Relaxed structures: GaSb/Al0.0625Ga0.9375Sb on Al0.625Ga0.375Sb(001)

Each layer is strained to the substrate's lattice, and an alloy is one quasirandom cell.

Bulk GaSb, strained in its (001) plane (GaSb), relaxed in r2SCAN+rVV10:
{"group": "I-4m2", "cell": {"a": 4.344, "c": 6.076}, "sites": [["Ga", "2a", 0, 0, 0], ["Sb", "2d", 0, 0.5, 0.75]]}

Bulk Al0.0625Ga0.9375Sb, strained in its (001) plane (Al0.0625Ga0.9375Sb), relaxed in r2SCAN+rVV10:
{"group": "Pmm2", "cell": {"a": 8.689, "b": 8.689, "c": 12.171}, "sites": [["Al", "1a", 0, 0, 0.0626], ["Ga", "1a", 0, 0, 0.5625], ["Ga", "1b", 0, 0.5, 0.0623], ["Ga", "1b", 0, 0.5, 0.5624], ["Ga", "1c", 0.5, 0, 0.0626], ["Ga", "1c", 0.5, 0, 0.5625], ["Ga", "1d", 0.5, 0.5, 0.0625], ["Ga", "1d", 0.5, 0.5, 0.5625], ["Ga", "4i", 0.2503, 0.2504, 0.8122], ["Ga", "4i", 0.2504, 0.2503, 0.3128], ["Sb", "2e", 0.25, 0, 0.6875], ["Sb", "2e", 0.2511, 0, 0.1882], ["Sb", "2f", 0.25, 0.5, 0.1875], ["Sb", "2f", 0.2503, 0.5, 0.6872], ["Sb", "2g", 0, 0.25, 0.4375], ["Sb", "2g", 0, 0.2511, 0.9368], ["Sb", "2h", 0.5, 0.25, 0.9375], ["Sb", "2h", 0.5, 0.2503, 0.4378]]}

A superlattice of the two layers (2 Al, 46 Ga and 48 Sb atoms), relaxed in r2SCAN:
96
Lattice="8.6889 0 0 0 8.6889 0 0 0 36.4856" pbc="T T T"
Ga 0 0 0.754
Ga 4.344 0 0.756
Ga 0 4.344 0.755
Ga 4.344 4.344 0.76
Sb 2.172 0 2.276
Sb 6.517 0 2.276
Sb 2.171 4.344 2.277
Sb 6.518 4.344 2.277
Ga 2.172 2.172 3.796
Ga 6.517 2.172 3.796
Ga 2.172 6.517 3.796
Ga 6.517 6.517 3.796
Sb 0 2.172 5.316
Sb 4.344 2.172 5.315
Sb 0 6.517 5.316
Sb 4.344 6.517 5.315
Ga 0 0 6.835
Ga 4.344 0 6.834
Ga 0 4.344 6.835
Ga 4.344 4.344 6.834
Sb 2.172 0 8.354
Sb 6.517 0 8.354
Sb 2.172 4.344 8.354
Sb 6.517 4.344 8.354
Ga 2.172 2.172 9.873
Ga 6.517 2.172 9.873
Ga 2.172 6.517 9.873
Ga 6.517 6.517 9.873
Sb 0 2.172 11.393
Sb 4.344 2.172 11.392
Sb 0 6.517 11.393
Sb 4.344 6.517 11.392
Ga 0 0 12.913
Ga 4.344 0 12.913
Ga 0 4.344 12.913
Ga 4.344 4.344 12.91
Sb 2.173 0 14.433
Sb 6.516 0 14.433
Sb 2.175 4.344 14.429
Sb 6.514 4.344 14.429
Ga 2.174 2.175 15.95
Ga 6.514 2.175 15.95
Ga 2.174 6.514 15.95
Ga 6.514 6.514 15.95
Sb 0 2.181 17.467
Sb 4.344 2.172 17.474
Sb 0 6.508 17.467
Sb 4.344 6.516 17.474
Al 0 0 18.995
Ga 4.344 0 18.997
Ga 0 4.344 18.994
Ga 4.344 4.344 18.996
Sb 2.18 0 20.523
Sb 6.509 0 20.523
Sb 2.173 4.344 20.516
Sb 6.516 4.344 20.516
Ga 2.176 2.174 22.039
Ga 6.513 2.174 22.039
Ga 2.176 6.515 22.039
Ga 6.513 6.515 22.039
Sb 0 2.172 23.556
Sb 4.344 2.175 23.56
Sb 0 6.517 23.556
Sb 4.344 6.514 23.56
Ga 0 0 25.077
Ga 4.344 0 25.078
Ga 0 4.344 25.076
Ga 4.344 4.344 25.077
Sb 2.172 0 26.598
Sb 6.517 0 26.598
Sb 2.174 4.344 26.594
Sb 6.515 4.344 26.594
Ga 2.174 2.175 28.115
Ga 6.515 2.175 28.115
Ga 2.174 6.513 28.115
Ga 6.515 6.514 28.115
Sb 0 2.18 29.632
Sb 4.344 2.172 29.639
Sb 0 6.509 29.632
Sb 4.344 6.517 29.639
Al 0 0 31.161
Ga 4.344 0 31.161
Ga 0 4.344 31.158
Ga 4.344 4.344 31.159
Sb 2.181 0 32.688
Sb 6.508 0 32.688
Sb 2.172 4.344 32.68
Sb 6.516 4.344 32.68
Ga 2.176 2.175 34.205
Ga 6.513 2.175 34.205
Ga 2.176 6.514 34.205
Ga 6.513 6.514 34.205
Sb 0 2.173 35.721
Sb 4.344 2.175 35.726
Sb 0 6.516 35.721
Sb 4.344 6.513 35.726
